Relaxed structures from a DFT study of the C54 TiSi2(001) / 6.8 O atoms per nm² / C54 TiSi2(001) junction

They can include metastable forms and reference structures, such as a clean host or a free molecule. Learned potentials proposed many of the starting structures, and made any amorphous part.

One of the parted halves (OSi30Ti15), relaxed in r2SCAN with the first 18 atoms held:
46
Lattice="8.2279 0 0 -4.114 7.1682 0 0 0 35" pbc="T T F"
Ti 2.057 1.195 6.5
Si 4.834 1.195 6.5
Si 7.508 1.195 6.5
Ti -2.057 3.584 6.5
Si 0.72 3.584 6.5
Si 3.394 3.584 6.5
Si -3.394 5.973 6.5
Si -0.72 5.973 6.5
Ti 2.057 5.973 6.5
Ti 0 0 8.63
Si 2.777 0 8.63
Si 5.451 0 8.63
Si -1.337 2.389 8.63
Si 1.337 2.389 8.63
Ti 4.114 2.389 8.63
Ti 0 4.779 8.63
Si 2.777 4.779 8.63
Si 5.451 4.779 8.63
Si 0.728 1.195 10.752
Si 3.396 1.183 10.767
Ti 6.171 1.199 10.781
Si -0.735 3.586 10.753
Ti 2.054 3.582 10.769
Si 4.832 3.598 10.786
Ti -2.054 5.975 10.758
Si 0.748 5.971 10.783
Si 3.374 5.966 10.792
Si 1.331 0.01 12.869
Si 6.908 0.02 12.936
Ti -0.012 2.388 12.88
Si 2.778 2.372 12.873
Si 5.444 2.407 12.924
Si -1.331 4.778 12.87
Si 1.332 4.751 12.935
Ti 0.019 7.167 12.926
Ti 4.108 4.775 12.975
Ti 2.104 1.174 14.996
Si 5.067 1.179 15.013
Ti -1.998 3.62 15.015
Si 3.122 3.554 15.01
Si -0.682 5.831 14.998
Ti 2.079 5.965 15.047
Si -3.29 6.117 15.017
Si -0.626 1.227 15.103
Si 0.664 3.514 15.096
O 3.911 2.215 15.882

One of the parted halves (O3Si34Ti17), relaxed in r2SCAN with the first 18 atoms held:
54
Lattice="8.2279 0 0 -4.114 7.1682 0 0 0 35" pbc="T T F"
Si 1.307 2.244 25.777
Ti 4.084 2.244 25.777
Si 6.861 2.244 25.777
Ti -0.03 4.633 25.777
Si 2.747 4.633 25.777
Si 5.421 4.633 25.777
Si -1.367 7.022 25.777
Si 1.307 7.022 25.777
Ti 4.084 7.022 25.777
Ti 2.027 1.049 27.908
Si 4.804 1.049 27.908
Si 7.478 1.049 27.908
Si 0.69 3.438 27.908
Si 3.364 3.438 27.908
Ti 6.141 3.438 27.908
Si -0.75 5.828 27.908
Ti 2.027 5.828 27.908
Si 4.804 5.828 27.908
O 4.882 0.914 16.193
O 3.307 3.531 16.165
Ti 4.56 2.506 17.086
O 6.027 3.659 17.305
Si 2.19 3.773 17.339
Si 0.377 6.907 17.304
Si 0.498 2.034 17.379
Ti -0.423 4.453 17.375
Si 3.93 6.959 17.634
Ti 2.001 5.796 19.217
Ti 2.033 1.036 19.252
Si 4.808 1.04 19.325
Ti 6.133 3.434 19.316
Si 3.395 3.384 19.375
Si -0.775 5.808 19.422
Si 7.338 1.108 19.475
Si 0.591 3.387 19.454
Si -3.289 5.872 19.454
Si 2.747 2.222 21.469
Si 5.384 2.256 21.525
Si -1.354 4.623 21.527
Ti 4.079 4.636 21.481
Si 1.317 4.654 21.479
Ti -0.023 7.029 21.49
Si 2.75 6.98 21.497
Si -2.812 7.059 21.516
Ti -0.038 2.227 21.565
Si 3.36 1.047 23.63
Ti 6.144 1.043 23.631
Ti 2.024 3.436 23.618
Si 4.806 3.449 23.633
Ti -2.083 5.832 23.638
Si 0.697 5.826 23.625
Si 3.358 5.821 23.635
Si 0.699 1.042 23.657
Si -0.758 3.445 23.654

One of the parted halves (OSi31Ti15), relaxed in r2SCAN with the first 18 atoms held:
47
Lattice="8.2279 0 0 -4.114 7.1682 0 0 0 35" pbc="T T F"
Ti 2.057 1.195 6.5
Si 4.834 1.195 6.5
Si 7.508 1.195 6.5
Ti -2.057 3.584 6.5
Si 0.72 3.584 6.5
Si 3.394 3.584 6.5
Si -3.394 5.973 6.5
Si -0.72 5.973 6.5
Ti 2.057 5.973 6.5
Ti 0 0 8.63
Si 2.777 0 8.63
Si 5.451 0 8.63
Si -1.337 2.389 8.63
Si 1.337 2.389 8.63
Ti 4.114 2.389 8.63
Ti 0 4.779 8.63
Si 2.777 4.779 8.63
Si 5.451 4.779 8.63
Si 0.737 1.188 10.779
Si 3.375 1.199 10.786
Ti 6.176 1.185 10.771
Si -0.726 3.573 10.766
Ti 2.047 3.59 10.774
Si 4.843 3.59 10.758
Ti -2.064 5.987 10.765
Si 0.732 5.976 10.793
Si 3.376 5.975 10.775
Si 1.394 0.018 12.939
Ti 4.102 0.006 12.943
Ti 0.011 2.376 12.913
Si 2.767 2.425 12.923
Si 5.453 2.371 12.861
Si -1.371 4.782 12.859
Si 1.35 4.765 12.945
Ti 4.123 4.788 12.919
Si 2.746 7.16 12.926
Si 4.898 1.326 15.01
Si 3.479 3.544 15.02
Ti 6.144 3.607 14.957
Si -0.668 5.76 14.971
Si -3.535 6.175 14.994
Si 7.395 1.166 15.074
Ti 1.968 1.39 15.086
Si 0.553 3.653 15.057
Ti 2.037 5.926 15.111
O -2.147 5.63 15.931
Si 2.05 3.597 16.814

One of the parted halves (O3Si33Ti17), relaxed in r2SCAN with the first 18 atoms held:
53
Lattice="8.2279 0 0 -4.114 7.1682 0 0 0 35" pbc="T T F"
Si 1.307 2.244 25.777
Ti 4.084 2.244 25.777
Si 6.861 2.244 25.777
Ti -0.03 4.633 25.777
Si 2.747 4.633 25.777
Si 5.421 4.633 25.777
Si -1.367 7.022 25.777
Si 1.307 7.022 25.777
Ti 4.084 7.022 25.777
Ti 2.027 1.049 27.908
Si 4.804 1.049 27.908
Si 7.478 1.049 27.908
Si 0.69 3.438 27.908
Si 3.364 3.438 27.908
Ti 6.141 3.438 27.908
Si -0.75 5.828 27.908
Ti 2.027 5.828 27.908
Si 4.804 5.828 27.908
O -0.601 2.159 16.012
O -0.066 5.434 16.168
Ti -0.437 3.716 16.844
Ti 6.23 1.409 17.16
Si 0.285 6.618 17.26
O 6.095 3.475 17.449
Si 3.666 1.815 17.489
Si 4.181 6.985 17.687
Ti 2.041 0.926 19.269
Si 3.184 3.394 19.312
Si 0.667 3.488 19.253
Ti 2.093 5.877 19.28
Si 4.879 1.034 19.418
Si 7.499 1.174 19.401
Ti 6.166 3.433 19.362
Si -0.665 5.764 19.366
Si 4.9 5.783 19.492
Si 1.306 4.64 21.448
Si 2.758 2.213 21.456
Si 5.397 2.24 21.509
Ti -0.02 2.266 21.511
Si -1.316 4.626 21.541
Ti 4.068 4.594 21.502
Si -2.794 7.042 21.509
Ti -0.018 7.01 21.512
Si 2.772 7.033 21.47
Si 3.352 1.046 23.633
Ti 6.146 1.042 23.63
Si 0.703 1.052 23.638
Si -0.764 3.435 23.644
Ti 2.034 3.43 23.619
Si 4.815 3.44 23.641
Ti -2.084 5.829 23.643
Si 0.709 5.816 23.633
Si 3.356 5.832 23.617
